Relaxed point defects in BaSeO3 (P21/m)

Each is one defect in a periodic cell, named by the atoms that it adds and removes. Nearby atoms may have rearranged, and its site needn't be the most stable one. Unless it was free, the lattice is the bulk crystal's, which may come from another functional.

O in place of one Ba atom (Ba11O37Se12, charge -4), loosely relaxed in r2SCAN:
60
Lattice="-7.0984 5.6601 -6.1615 -7.0984 -5.6601 -6.1615 -7.0069 5.6601 6.9789" pbc="T T T"
Ba -11.968 -1.32 -10.386
O -11.553 0.427 -8.643
O -10.602 -0.671 -8.231
Ba -9.434 1.503 -7.939
O -11.662 3.099 -7.879
O -16.629 2.947 -7.795
Se -11.815 4.421 -6.856
Se -12.078 -1.567 -6.789
O -8.842 4.185 -6.764
O -8.601 -1.54 -6.654
Se -16.648 4.216 -6.694
O -13.472 4.518 -6.472
O -18.308 4.302 -6.272
Se -7.106 -4.143 -5.236
O -10.112 1.316 -5.221
Se -7.106 1.383 -5.121
Se -11.79 1.386 -4.906
O -14.699 1.37 -4.6
O -7.252 5.731 -4.371
O -7.214 -2.895 -4.1
Ba -9.539 -1.45 -4.117
O -7.288 2.72 -4.088
Ba -9.535 4.361 -4.076
O -7.187 0.07 -4.035
O -11.857 2.754 -3.857
Ba -14.228 4.266 -3.873
O -11.931 0.117 -3.756
O -11.959 5.814 -3.769
O -16.611 5.665 -3.708
O -16.64 2.762 -3.52
O -4.984 2.883 -1.964
O -4.582 0.042 -1.823
Ba -2.535 1.814 -1.749
O -9.418 -0.086 -1.572
O -9.392 2.939 -1.564
O -9.531 5.559 -1.613
Ba -7.063 1.398 -1.471
O -13.973 2.983 -1.389
Ba -11.734 1.421 -1.285
O -14.054 5.601 -1.277
O -14.014 8.681 -1.298
Ba -11.739 7.099 -1.217
Se -9.499 4.286 -0.509
Se -14.019 4.246 -0.235
Se -14.191 9.954 -0.16
O -11.148 4.19 -0.039
O -6.53 3.482 0.09
O -2.967 1.411 1.083
O -7.68 1.293 1.236
Se -4.669 1.532 1.356
O -12.434 1.562 1.356
Se -9.35 1.382 1.506
O -12.45 7.059 1.47
Se -9.29 7.057 1.65
Ba -7.149 4.282 2.405
O -4.781 2.755 2.545
O -9.467 2.688 2.616
Ba -11.847 4.135 2.735
O -9.594 5.763 2.723
O -7.047 5.666 4.99

O in place of one Ba atom (Ba11O37Se12, charge +3, atomic moments summing to 0.8 μB), loosely relaxed in r2SCAN:
60
Lattice="-7.0984 5.6601 -6.1615 -7.0984 -5.6601 -6.1615 -7.0069 5.6601 6.9789" pbc="T T T"
O -14.791 2.267 -8.326
O -11.881 -0.093 -8.067
O -16.168 2.692 -8.08
Ba -9.447 1.354 -8.008
O -11.725 2.93 -7.996
Se -12.005 -1.392 -7.02
Se -11.903 4.263 -7.032
O -8.848 -1.429 -6.87
Se -16.303 4.1 -6.765
O -8.909 4.214 -6.818
O -17.915 3.83 -6.425
O -13.462 4.406 -6.439
O -10.151 1.387 -5.317
Se -7.02 1.377 -5.067
Se -7.152 -4.179 -4.932
Se -11.795 1.445 -4.827
O -14.502 1.442 -4.443
Ba -9.604 -1.291 -4.263
O -7.155 5.674 -4.19
Ba -9.464 4.201 -4.142
O -7.149 0.036 -4.028
O -7.136 2.695 -4.004
O -11.883 0.122 -3.756
O -11.821 2.771 -3.764
O -11.788 5.754 -3.79
Ba -14.16 4.279 -3.726
Ba -18.859 4.161 -3.566
O -16.607 5.712 -3.572
O -16.56 2.752 -3.517
O -7.269 -2.861 -3.415
O -4.668 2.92 -1.877
O -4.581 -0.044 -1.842
Ba -2.258 1.476 -1.816
O -9.49 5.53 -1.708
O -9.251 -0.224 -1.604
O -9.325 2.857 -1.609
Ba -6.989 1.452 -1.474
O -14.086 8.576 -1.281
Ba -11.759 1.429 -1.238
O -13.992 2.933 -1.24
O -14.04 5.573 -1.249
Ba -11.769 7.034 -1.239
Se -9.462 4.244 -0.644
O -6.505 4.074 -0.321
Se -14.171 4.253 -0.18
Se -14.238 9.845 -0.162
O -11.052 4.137 -0.05
O -2.954 1.501 0.911
O -7.683 1.365 1.196
Se -4.599 1.451 1.352
O -12.376 7.04 1.483
Se -9.346 1.403 1.56
O -12.562 1.773 1.649
Se -9.099 7.082 1.641
O -4.734 2.752 2.439
Ba -7.09 4.224 2.403
O -9.459 2.708 2.649
Ba -11.696 4.307 2.59
O -9.443 5.751 2.651
O -6.921 5.574 5.038

O in place of one Ba atom (Ba11O37Se12, charge +1, atomic moments summing to 0.8 μB), loosely relaxed in r2SCAN:
60
Lattice="-7.0984 5.6601 -6.1615 -7.0984 -5.6601 -6.1615 -7.0069 5.6601 6.9789" pbc="T T T"
O -14.802 2.247 -8.363
O -11.807 -0.126 -8.059
O -16.173 2.701 -8.089
Ba -9.478 1.413 -7.977
O -11.702 2.994 -7.983
Se -11.925 -1.417 -6.994
Se -11.874 4.3 -6.943
O -8.849 -1.43 -6.849
Se -16.304 4.1 -6.761
O -8.819 4.206 -6.802
O -13.511 4.449 -6.509
O -17.916 3.804 -6.437
O -10.138 1.389 -5.253
Se -7.03 1.393 -5.104
Se -7.161 -4.189 -4.976
Se -11.813 1.441 -4.857
O -14.555 1.438 -4.498
Ba -9.613 -1.264 -4.243
O -7.168 5.665 -4.23
O -7.171 0.045 -4.068
Ba -9.505 4.19 -4.102
O -7.143 2.698 -4.015
O -11.844 2.759 -3.766
Ba -14.166 4.26 -3.788
O -11.82 5.767 -3.797
O -11.885 0.131 -3.748
O -16.634 5.718 -3.573
O -7.295 -2.875 -3.467
O -16.585 2.742 -3.492
Ba -18.867 4.139 -3.541
O -4.615 2.905 -1.875
O -4.576 -0.022 -1.827
Ba -2.269 1.429 -1.807
O -9.527 5.487 -1.687
O -9.263 -0.216 -1.589
O -9.323 2.852 -1.577
Ba -6.963 1.424 -1.49
Ba -11.733 1.483 -1.266
O -14.015 2.937 -1.266
O -14.066 5.576 -1.281
Ba -11.741 6.988 -1.251
O -14.049 8.58 -1.312
O -13.972 -0.084 -1.129
Se -9.458 4.234 -0.576
O -6.432 4.049 -0.325
Se -14.181 4.26 -0.206
Se -14.158 9.837 -0.17
O -11.083 4.112 -0.045
O -2.944 1.5 0.945
O -7.7 1.37 1.206
Se -4.607 1.46 1.338
O -12.372 7.054 1.491
Se -9.361 1.416 1.568
O -12.57 1.781 1.626
Se -9.144 7.071 1.648
O -4.731 2.755 2.445
Ba -7.082 4.257 2.38
O -9.46 2.714 2.667
Ba -11.729 4.315 2.664
O -9.457 5.742 2.684

O in place of one Ba atom (Ba11O37Se12, charge -1, atomic moments summing to 0.8 μB), loosely relaxed in r2SCAN:
60
Lattice="-7.0984 5.6601 -6.1615 -7.0984 -5.6601 -6.1615 -7.0069 5.6601 6.9789" pbc="T T T"
O -11.818 -0.215 -8.257
O -11.824 3.045 -8.262
Ba -9.636 1.419 -7.979
O -16.72 2.948 -7.834
Se -11.956 -1.389 -7.059
Se -11.962 4.219 -7.063
O -8.908 -1.386 -6.868
O -8.904 4.2 -6.869
Se -16.634 4.212 -6.73
O -13.583 4.404 -6.601
O -18.28 4.392 -6.278
O -12.293 1.418 -6.073
Se -6.981 -4.239 -5.193
Se -7.066 1.423 -5.148
O -9.872 1.414 -4.956
Se -11.517 1.417 -4.656
O -14.626 1.418 -4.39
O -7.186 5.707 -4.252
O -7.191 -2.875 -4.236
Ba -9.462 -1.498 -4.081
O -7.155 0.101 -4.075
O -7.155 2.74 -4.069
Ba -9.46 4.337 -4.084
Ba -14.229 4.207 -3.89
O -11.918 5.752 -3.857
O -11.825 0.075 -3.711
O -11.822 2.759 -3.712
Ba -18.924 4.2 -3.634
O -16.67 2.751 -3.497
O -16.575 5.756 -3.527
O -4.626 -0.02 -1.824
Ba -2.315 1.414 -1.82
O -4.623 2.849 -1.819
O -9.61 5.553 -1.68
O -9.343 -0.091 -1.597
O -9.34 2.93 -1.594
Ba -7.034 1.416 -1.528
O -14.163 5.581 -1.39
O -14.153 8.572 -1.394
O -14.07 2.939 -1.273
Ba -11.81 7.071 -1.329
Ba -11.707 1.42 -1.178
Se -9.528 4.292 -0.572
O -6.477 4.086 -0.431
Se -14.247 4.305 -0.264
Se -14.242 9.84 -0.26
O -11.175 4.12 -0.119
O -2.992 1.413 0.911
O -7.681 1.422 1.204
Se -4.673 1.417 1.239
O -12.416 7.082 1.403
O -12.311 1.43 1.481
Se -9.346 1.421 1.569
Se -9.208 7.076 1.653
O -4.816 2.742 2.305
Ba -7.129 4.286 2.276
Ba -11.828 4.297 2.526
O -9.479 2.741 2.639
O -9.569 5.744 2.667
O -6.97 5.552 4.901

O in place of one Ba atom (Ba11O37Se12, charge -3, atomic moments summing to 0.8 μB), loosely relaxed in r2SCAN:
60
Lattice="-7.0984 5.6601 -6.1615 -7.0984 -5.6601 -6.1615 -7.0069 5.6601 6.9789" pbc="T T T"
O -11.583 0.349 -8.594
O -10.543 -0.675 -8.282
Ba -9.428 1.542 -7.924
O -11.685 3.082 -7.869
O -16.676 2.939 -7.806
Se -12.235 -1.393 -6.998
Se -11.828 4.417 -6.859
O -8.836 4.226 -6.773
O -8.651 -1.628 -6.654
Se -16.65 4.197 -6.691
O -13.481 4.527 -6.453
O -18.305 4.318 -6.254
Se -7.081 -4.172 -5.202
O -10.08 1.34 -5.194
Se -7.089 1.404 -5.108
Se -11.76 1.381 -4.874
O -14.677 1.372 -4.578
O -7.226 5.705 -4.329
O -7.213 -2.915 -4.081
Ba -9.531 -1.46 -4.1
Ba -9.507 4.328 -4.062
O -7.188 0.073 -4.045
O -7.243 2.722 -4.044
O -11.855 2.752 -3.849
Ba -14.241 4.241 -3.848
O -11.889 0.113 -3.725
O -16.589 5.71 -3.732
O -11.925 5.782 -3.729
O -16.641 2.747 -3.525
Ba -18.93 4.3 -3.482
O -4.605 0.029 -1.842
Ba -2.422 1.656 -1.781
O -4.898 2.852 -1.839
O -9.393 -0.098 -1.553
O -9.387 2.941 -1.557
O -9.54 5.56 -1.619
Ba -7.076 1.373 -1.477
O -13.974 2.97 -1.386
Ba -11.715 1.43 -1.257
O -14.023 8.672 -1.284
O -14.113 5.589 -1.237
Ba -11.762 7.079 -1.211
Se -9.518 4.294 -0.507
Se -14.067 4.216 -0.217
Se -14.179 9.959 -0.16
O -6.608 3.707 -0.071
O -11.172 4.194 -0.055
O -3.076 1.473 0.957
O -7.64 1.403 1.255
O -12.407 1.536 1.402
Se -4.741 1.456 1.361
Se -9.321 1.446 1.51
O -12.433 7.079 1.487
Se -9.269 7.042 1.645
Ba -7.139 4.297 2.412
O -4.838 2.745 2.47
O -9.465 2.715 2.655
Ba -11.853 4.143 2.726
O -9.578 5.753 2.723
O -7.02 5.653 4.966

O in place of one Se atom (Ba12O37Se11, charge -2), loosely relaxed in r2SCAN:
60
Lattice="-7.0984 5.6601 -6.1615 -7.0984 -5.6601 -6.1615 -7.0069 5.6601 6.9789" pbc="T T T"
O -13.663 1.395 -10.464
O -11.743 -0.086 -8.009
Ba -9.397 1.412 -8.031
O -11.741 2.908 -8.009
Ba -14.133 1.413 -7.736
O -16.472 2.902 -7.733
Se -11.89 -1.423 -6.957
Se -11.888 4.246 -6.961
O -8.873 -1.427 -6.87
O -8.878 4.26 -6.873
Se -16.623 4.239 -6.688
O -13.558 4.24 -6.597
O -18.3 4.207 -6.364
O -10.088 1.435 -5.28
Se -7.054 1.415 -5.093
O -14.844 1.442 -4.964
Se -11.743 1.416 -4.857
Ba -9.463 -1.532 -4.134
Ba -9.474 4.337 -4.135
O -7.302 -3.029 -3.996
O -7.159 0.076 -4.035
O -7.164 2.743 -4.023
O -7.336 5.843 -3.987
Ba -14.222 4.354 -3.859
O -11.831 0.08 -3.799
O -11.853 2.741 -3.786
O -11.839 5.748 -3.771
Ba -18.948 4.533 -3.629
O -16.635 2.753 -3.499
O -16.5 5.738 -3.514
O -4.673 -0.107 -1.88
O -4.682 2.929 -1.875
Ba -2.36 1.413 -1.821
O -9.383 -0.124 -1.625
O -9.391 2.951 -1.618
O -9.365 5.584 -1.574
Ba -7.066 1.411 -1.418
O -14.079 2.9 -1.296
O -14.049 5.544 -1.27
O -14.051 8.596 -1.258
Ba -11.74 1.41 -1.222
Ba -11.745 7.072 -1.241
Se -9.528 4.253 -0.524
O -6.461 4.255 -0.428
Se -14.202 4.21 -0.216
O -11.207 4.3 -0.211
Se -14.207 9.935 -0.213
O -3.062 1.432 0.856
Se -4.721 1.418 1.312
O -11.28 1.43 1.418
O -7.405 1.414 1.414
Se -9.406 1.416 1.533
O -12.415 7.079 1.452
Se -9.406 7.087 1.594
Ba -7.12 4.133 2.308
O -4.751 2.735 2.406
Ba -11.838 3.965 2.534
O -9.519 5.745 2.646
O -9.391 2.75 2.654
O -6.976 5.578 4.862

O in place of one Se atom (Ba12O37Se11, charge -4), loosely relaxed in r2SCAN:
60
Lattice="-7.0984 5.6601 -6.1615 -7.0984 -5.6601 -6.1615 -7.0069 5.6601 6.9789" pbc="T T T"
O -13.169 0.878 -10.563
Ba -9.433 1.397 -7.973
Ba -14.159 1.464 -8.024
O -11.742 -0.151 -7.897
O -11.703 2.888 -7.852
O -16.624 2.891 -7.58
Se -11.906 -1.524 -6.907
O -8.929 -1.549 -6.931
Se -11.867 4.302 -6.912
O -8.888 4.254 -6.893
Se -16.703 4.296 -6.648
O -13.516 4.313 -6.483
O -18.381 4.399 -6.357
O -10.111 1.376 -5.292
Se -7.101 1.609 -5.243
O -14.784 1.388 -4.957
Se -11.774 1.418 -4.912
O -7.13 0.079 -4.551
Ba -5.144 -1.899 -4.351
Ba -9.415 -1.565 -4.136
Ba -9.424 4.464 -4.14
O -7.197 5.63 -4.054
O -7.268 2.618 -3.877
O -11.848 2.765 -3.859
Ba -14.207 4.395 -3.856
O -11.915 0.111 -3.818
O -11.829 5.72 -3.744
O -16.565 2.73 -3.518
Ba -19.002 4.325 -3.549
O -16.591 5.771 -3.519
O -7.302 -2.338 -3.393
O -4.712 -0.143 -1.948
O -4.673 2.878 -1.896
Ba -2.394 1.367 -1.75
O -9.392 -0.101 -1.621
O -9.435 2.953 -1.556
O -9.393 5.595 -1.568
Ba -11.788 1.421 -1.367
Ba -7.061 1.355 -1.389
O -14.093 2.913 -1.393
Ba -11.794 7.074 -1.315
O -14.068 8.627 -1.308
O -14.109 5.549 -1.178
Se -9.637 4.284 -0.509
O -6.484 4.093 -0.419
O -11.329 4.368 -0.307
Se -14.253 4.143 -0.218
Se -14.212 9.934 -0.219
O -3.04 1.349 0.911
O -11.04 1.654 1.124
Se -4.82 1.39 1.308
O -12.465 7.475 1.321
O -6.925 1.39 1.533
Se -9.41 1.476 1.587
Se -9.343 7.031 1.607
Ba -7.079 4.111 2.291
O -4.712 2.728 2.394
O -9.453 5.732 2.703
O -9.357 2.729 2.762
O -6.988 5.598 4.878

O in place of one Se atom (Ba12O37Se11, charge -1, atomic moments summing to 0.8 μB), loosely relaxed in r2SCAN:
60
Lattice="-7.0984 5.6601 -6.1615 -7.0984 -5.6601 -6.1615 -7.0069 5.6601 6.9789" pbc="T T T"
O -13.571 1.406 -10.46
O -14.359 0.195 -10.201
O -11.744 -0.094 -8
O -11.744 2.92 -8.003
Ba -9.397 1.413 -7.929
Ba -14.122 1.414 -7.762
O -16.464 2.905 -7.737
Se -11.89 -1.435 -6.954
Se -11.888 4.26 -6.957
O -8.863 -1.442 -6.862
O -8.864 4.268 -6.865
Se -16.624 4.23 -6.677
O -13.555 4.253 -6.581
O -18.298 4.177 -6.342
O -10.055 1.431 -5.243
Se -7.053 1.415 -5.113
O -14.825 1.424 -4.936
Se -11.72 1.417 -4.878
Ba -9.451 -1.551 -4.128
Ba -9.456 4.371 -4.13
O -7.244 -3.03 -4.049
O -7.177 0.082 -4.048
O -7.175 2.747 -4.047
O -11.838 0.081 -3.819
O -11.852 2.745 -3.811
Ba -14.225 4.247 -3.848
O -11.901 5.754 -3.777
Ba -18.954 4.413 -3.595
O -16.635 2.745 -3.509
O -16.503 5.741 -3.419
O -4.686 -0.099 -1.892
O -4.69 2.926 -1.891
Ba -2.354 1.413 -1.806
O -9.4 -0.118 -1.597
O -9.401 2.946 -1.598
O -9.364 5.584 -1.581
Ba -7.075 1.413 -1.511
Ba -11.751 1.413 -1.31
O -14.08 2.902 -1.316
O -14.054 5.543 -1.277
O -14.052 8.601 -1.272
Ba -11.747 7.071 -1.234
Se -9.528 4.26 -0.519
O -6.458 4.238 -0.415
Se -14.195 4.206 -0.224
O -11.201 4.315 -0.185
Se -14.195 9.938 -0.222
O -3.085 1.419 0.87
O -11.186 1.422 1.317
O -7.617 1.417 1.263
Se -4.734 1.416 1.307
O -12.401 7.074 1.483
Se -9.397 7.077 1.587
Se -9.412 1.418 1.676
Ba -7.123 4.242 2.315
O -4.805 2.733 2.39
Ba -11.851 4.079 2.563
O -9.527 5.746 2.649
O -9.398 2.752 2.747
O -6.978 5.581 4.845

O in place of one Se atom (Ba12O37Se11, charge -3, atomic moments summing to 0.9 μB), loosely relaxed in r2SCAN:
60
Lattice="-7.0984 5.6601 -6.1615 -7.0984 -5.6601 -6.1615 -7.0069 5.6601 6.9789" pbc="T T T"
O -13.481 0.87 -10.613
O -11.733 -0.111 -7.977
Ba -14.129 1.446 -7.981
Ba -9.413 1.416 -7.968
O -11.702 2.923 -7.936
O -16.514 2.903 -7.675
Se -11.894 -1.465 -6.952
O -8.886 -1.482 -6.903
Se -11.898 4.295 -6.943
O -8.885 4.252 -6.877
Se -16.638 4.258 -6.663
O -13.567 4.27 -6.588
O -18.318 4.28 -6.35
O -10.126 1.445 -5.295
Se -7.11 1.506 -5.12
O -14.802 1.397 -4.96
Se -11.786 1.41 -4.904
Ba -9.409 -1.651 -4.154
O -7.152 0.099 -4.179
Ba -9.551 4.394 -4.157
O -7.241 5.506 -3.963
O -7.274 2.711 -3.931
Ba -14.221 4.405 -3.872
O -7.172 -2.673 -3.819
O -11.872 0.086 -3.829
O -11.913 2.741 -3.834
O -11.877 5.738 -3.748
Ba -18.971 4.321 -3.579
O -16.573 2.753 -3.504
O -16.593 5.775 -3.501
O -4.703 -0.101 -1.921
O -4.67 2.915 -1.913
Ba -2.365 1.399 -1.709
O -9.374 -0.107 -1.601
O -9.379 5.594 -1.61
O -9.459 2.951 -1.533
Ba -7.066 1.419 -1.39
Ba -11.779 1.398 -1.349
O -14.056 2.925 -1.335
Ba -11.767 7.094 -1.29
O -14.064 8.611 -1.278
O -14.082 5.565 -1.237
Se -9.571 4.311 -0.511
O -6.467 4.184 -0.449
Se -14.21 4.201 -0.217
O -11.245 4.418 -0.194
Se -14.212 9.928 -0.204
O -3.035 1.364 0.95
O -11.165 1.582 1.238
Se -4.84 1.405 1.301
O -12.466 7.309 1.43
O -6.941 1.422 1.45
Se -9.498 1.467 1.593
Se -9.356 7.061 1.614
Ba -7.083 4.109 2.287
O -4.737 2.742 2.393
Ba -11.956 4.019 2.586
O -9.395 2.75 2.73
O -9.476 5.758 2.708
O -6.977 5.583 4.885

Ba in place of one O atom (Ba13O35Se12, charge +2), loosely relaxed in r2SCAN:
60
Lattice="-7.0984 5.6601 -6.1615 -7.0984 -5.6601 -6.1615 -7.0069 5.6601 6.9789" pbc="T T T"
O -14.124 0.078 -10.425
Ba -11.841 1.417 -9.949
O -11.71 -0.139 -8.029
O -11.706 2.972 -8.025
Ba -9.188 1.414 -7.797
O -16.487 2.916 -7.701
Ba -14.279 1.415 -7.525
Se -11.893 -1.459 -6.943
O -8.823 -1.345 -6.863
O -8.823 4.169 -6.862
Se -11.891 4.29 -6.938
Se -16.596 4.267 -6.657
O -13.554 4.197 -6.598
O -18.261 4.295 -6.265
Se -7.109 -4.251 -5.444
O -10.009 1.417 -5.229
Se -7.19 1.418 -5.11
O -14.707 1.417 -4.889
Se -11.682 1.414 -4.898
O -7.023 -2.91 -4.273
Ba -9.484 -1.52 -4.128
Ba -9.487 4.351 -4.129
O -7.261 0.107 -4.041
O -7.26 2.727 -4.038
O -11.825 0.089 -3.833
O -11.826 2.738 -3.831
Ba -14.148 4.221 -3.817
O -11.894 5.754 -3.786
O -16.592 5.771 -3.661
O -16.516 2.731 -3.468
O -4.699 -0.055 -1.852
O -4.698 2.886 -1.857
Ba -2.315 1.414 -1.744
O -9.369 -0.107 -1.598
O -9.37 2.934 -1.597
Ba -7.069 1.416 -1.524
O -9.388 5.572 -1.546
Ba -11.728 1.413 -1.406
O -14.053 2.913 -1.284
O -14.018 5.558 -1.349
Ba -11.735 7.074 -1.32
O -14.016 8.589 -1.348
Se -9.497 4.224 -0.498
O -6.457 4.289 -0.441
Se -14.16 4.259 -0.245
Se -14.16 9.887 -0.244
O -11.162 4.199 -0.104
O -3.016 1.416 0.949
O -7.496 1.42 1.281
Se -4.682 1.418 1.303
Se -9.169 1.421 1.432
O -12.506 7.076 1.463
Se -9.275 7.078 1.621
Ba -7.049 4.272 2.345
O -4.793 2.74 2.377
O -9.493 2.728 2.503
Ba -11.837 4.694 2.522
Ba -11.836 9.456 2.52
O -9.417 5.766 2.694
O -6.955 5.574 4.881

Ba in place of one O atom (Ba13O35Se12, charge +4), loosely relaxed in r2SCAN:
60
Lattice="-7.0984 5.6601 -6.1615 -7.0984 -5.6601 -6.1615 -7.0069 5.6601 6.9789" pbc="T T T"
Ba -11.937 1.419 -10.237
O -11.842 -0.123 -8.276
O -11.839 2.954 -8.272
Ba -9.199 1.413 -7.86
Ba -14.35 1.415 -7.553
O -16.581 2.98 -7.633
Se -11.893 -1.34 -7.038
Se -11.893 4.17 -7.033
O -8.803 -1.437 -6.811
O -8.804 4.268 -6.806
O -13.536 4.172 -6.621
Se -16.593 4.367 -6.631
O -18.244 4.517 -6.182
O -10.061 1.416 -5.264
Se -7.892 -4.249 -5.179
Se -7.122 1.42 -5.129
Se -11.75 1.415 -4.964
O -14.649 1.414 -4.919
O -7.321 -2.963 -4.254
O -7.323 5.795 -4.24
Ba -9.529 -1.227 -4.078
Ba -9.531 4.058 -4.076
O -7.191 0.115 -4.049
O -7.19 2.724 -4.048
O -11.892 0.103 -3.886
O -11.893 2.726 -3.885
Ba -14.148 4.207 -3.8
O -11.768 5.757 -3.821
O -16.55 5.788 -3.61
O -16.475 2.721 -3.539
Ba -2.288 1.414 -1.923
O -4.635 -0.07 -1.798
O -4.634 2.9 -1.804
O -9.336 -0.049 -1.619
O -9.335 2.879 -1.617
Ba -11.724 1.415 -1.462
Ba -7.017 1.417 -1.516
O -9.484 5.51 -1.474
O -14.026 -0.062 -1.272
O -14.027 2.889 -1.274
O -14.012 5.535 -1.294
O -14.014 8.612 -1.288
Ba -11.743 7.076 -1.242
Se -9.493 4.125 -0.47
O -6.438 4.316 -0.464
Se -14.143 4.214 -0.211
Se -14.144 9.934 -0.207
O -11.143 3.974 -0.018
O -2.581 1.418 1.157
O -7.323 1.418 1.448
Se -4.542 1.415 1.352
O -12.439 7.078 1.45
Se -9.02 1.418 1.5
Se -9.218 7.074 1.538
O -4.67 2.733 2.342
Ba -7.049 4.284 2.364
O -9.451 2.706 2.554
Ba -11.754 4.74 2.553
O -9.377 5.767 2.623
Ba -11.749 9.412 2.551

Ba in place of one O atom (Ba13O35Se12, charge -2), loosely relaxed in r2SCAN:
60
Lattice="-7.0984 5.6601 -6.1615 -7.0984 -5.6601 -6.1615 -7.0069 5.6601 6.9789" pbc="T T T"
O -14.075 0.243 -10.182
O -11.75 0.027 -8.069
O -11.508 3.006 -8.001
Ba -14.151 1.552 -7.767
O -16.524 2.829 -7.598
Se -11.946 -1.301 -7.021
O -8.873 4.209 -7.011
O -8.816 -1.544 -6.874
Se -11.8 4.232 -6.862
Se -16.57 4.244 -6.634
O -13.426 4.007 -6.413
O -18.25 4.328 -6.315
Se -7.049 -4.7 -5.708
O -10.037 1.688 -5.348
Se -7.313 1.701 -5.28
O -14.792 1.361 -4.924
Se -11.653 1.452 -4.889
O -7.526 0.347 -4.294
Ba -5.144 -0.724 -4.247
Ba -9.183 -1.766 -4.094
O -7.341 2.922 -4.104
Ba -9.519 4.461 -4.114
O -11.61 0.079 -3.885
O -12.064 5.794 -3.816
O -11.848 2.715 -3.739
Ba -14.244 4.058 -3.714
Ba -18.945 4.041 -3.602
O -6.8 -2.381 -3.515
O -16.63 2.593 -3.481
O -16.974 5.583 -3.249
O -4.685 2.99 -1.892
O -4.766 -0.017 -1.688
Ba -2.328 1.344 -1.723
O -9.27 -0.211 -1.65
Ba -7.118 1.536 -1.619
O -9.471 2.902 -1.631
Ba -11.677 1.246 -1.372
O -9.696 5.467 -1.368
O -14.053 8.524 -1.418
O -14.004 2.772 -1.27
Ba -11.816 7.146 -1.331
O -13.901 5.396 -1.176
Ba -16.228 6.918 -1.038
O -6.523 4.429 -0.62
Se -9.571 4.066 -0.388
Se -14.198 9.892 -0.356
Se -14.133 4.047 -0.136
O -11.165 3.793 0.212
O -7.336 2.072 0.78
O -3.033 1.311 0.996
Se -4.734 1.452 1.268
O -12.613 7.256 1.396
Se -9.356 6.959 1.585
Se -8.656 1.083 1.668
Ba -7.068 4.221 2.195
O -4.725 2.757 2.368
Ba -11.602 1.805 2.72
O -9.095 2.499 2.712
O -9.478 5.643 2.662
O -6.952 5.473 4.629

Ba in place of one O atom (Ba13O35Se12, charge -4), loosely relaxed in r2SCAN:
60
Lattice="-7.0984 5.6601 -6.1615 -7.0984 -5.6601 -6.1615 -7.0069 5.6601 6.9789" pbc="T T T"
Ba -12.168 1.499 -9.938
O -11.481 -0.217 -7.951
O -16.627 2.865 -7.68
Ba -14.22 1.454 -7.465
O -11.548 2.741 -7.51
O -8.808 -1.588 -7.092
Se -11.781 -1.513 -6.902
O -8.78 4.282 -6.904
Se -11.757 4.251 -6.781
Se -16.636 4.296 -6.728
O -13.414 4.206 -6.449
O -18.281 4.408 -6.275
Se -6.957 -4.239 -5.996
Se -7.236 1.449 -5.372
O -9.95 0.96 -5.329
Se -11.573 1.267 -4.925
O -14.794 1.644 -4.839
O -7.308 0.131 -4.328
Ba -5.048 3.97 -4.343
Ba -9.046 -1.856 -4.178
O -7.387 2.699 -4.249
Ba -9.098 4.714 -4.065
O -11.505 2.685 -3.976
Ba -14.339 4.418 -3.967
O -11.885 0.057 -3.754
O -11.906 5.756 -3.76
O -16.651 5.938 -3.493
O -16.679 2.846 -3.435
O -6.781 -2.419 -3.224
O -6.875 5.362 -3.223
O -4.596 -0.216 -1.87
O -9.431 -0.201 -1.8
Ba -2.269 1.388 -1.796
O -4.76 2.815 -1.836
Ba -7.092 1.203 -1.673
O -13.951 3.028 -1.732
O -9.316 3.005 -1.673
Ba -11.712 1.447 -1.431
O -14.016 5.587 -1.313
O -9.45 5.64 -1.34
Ba -11.803 7.086 -1.317
O -13.98 8.615 -1.315
Ba -16.249 7.139 -1.051
Se -9.528 4.173 -0.461
Se -14.134 4.092 -0.411
O -6.308 4.324 -0.262
Se -14.125 10.048 -0.32
O -11.208 4.119 -0.159
O -7.807 0.749 0.634
O -3.097 1.426 0.91
Se -4.767 1.388 1.284
O -12.521 7.174 1.362
Se -9.373 7.264 1.584
Se -9.038 1.735 1.696
O -4.9 2.712 2.345
Ba -7.19 4.269 2.316
Ba -11.898 4.663 2.533
O -9.501 5.891 2.57
O -9.981 3.011 3.058
O -6.993 5.503 4.544

Ba in place of one O atom (Ba13O35Se12, charge +3, atomic moments summing to 0.7 μB), loosely relaxed in r2SCAN:
60
Lattice="-7.0984 5.6601 -6.1615 -7.0984 -5.6601 -6.1615 -7.0069 5.6601 6.9789" pbc="T T T"
O -14.213 0.102 -10.424
Ba -11.848 1.416 -10.009
O -11.748 -0.131 -8.105
O -11.745 2.96 -8.103
Ba -9.18 1.413 -7.797
O -16.486 2.939 -7.704
Ba -14.284 1.416 -7.479
Se -11.888 -1.43 -6.974
Se -11.887 4.258 -6.972
O -8.797 -1.356 -6.813
O -8.795 4.181 -6.814
Se -16.589 4.292 -6.662
O -13.542 4.19 -6.605
O -18.254 4.328 -6.259
Se -7.429 -4.241 -5.305
O -10.038 1.416 -5.227
Se -7.163 1.417 -5.109
O -14.658 1.416 -4.866
Se -11.717 1.414 -4.914
O -7.109 -2.92 -4.269
Ba -9.547 -1.394 -4.104
Ba -9.548 4.225 -4.104
O -7.233 0.105 -4.039
O -7.232 2.728 -4.038
O -11.862 0.096 -3.843
O -11.863 2.732 -3.842
Ba -14.141 4.243 -3.807
O -11.849 5.753 -3.81
O -16.61 5.773 -3.659
O -16.493 2.728 -3.49
O -4.681 -0.065 -1.856
O -4.678 2.894 -1.859
Ba -2.324 1.414 -1.825
O -9.368 -0.081 -1.605
O -9.368 2.914 -1.599
Ba -7.051 1.416 -1.514
O -9.387 5.554 -1.546
Ba -11.726 1.414 -1.434
O -14.014 5.547 -1.339
Ba -11.722 7.074 -1.328
O -14.013 8.598 -1.34
O -14.039 2.896 -1.231
Se -9.492 4.206 -0.499
O -6.444 4.293 -0.445
Se -14.139 4.262 -0.218
Se -14.138 9.884 -0.22
O -11.157 4.17 -0.097
O -2.946 1.416 0.925
O -7.472 1.415 1.326
Se -4.628 1.415 1.289
Se -9.148 1.416 1.435
O -12.48 7.076 1.459
Se -9.231 7.078 1.597
O -4.75 2.737 2.353
Ba -7.043 4.248 2.355
O -9.512 2.719 2.503
Ba -11.788 4.725 2.522
Ba -11.786 9.426 2.521
O -9.394 5.767 2.671
O -6.941 5.589 4.929
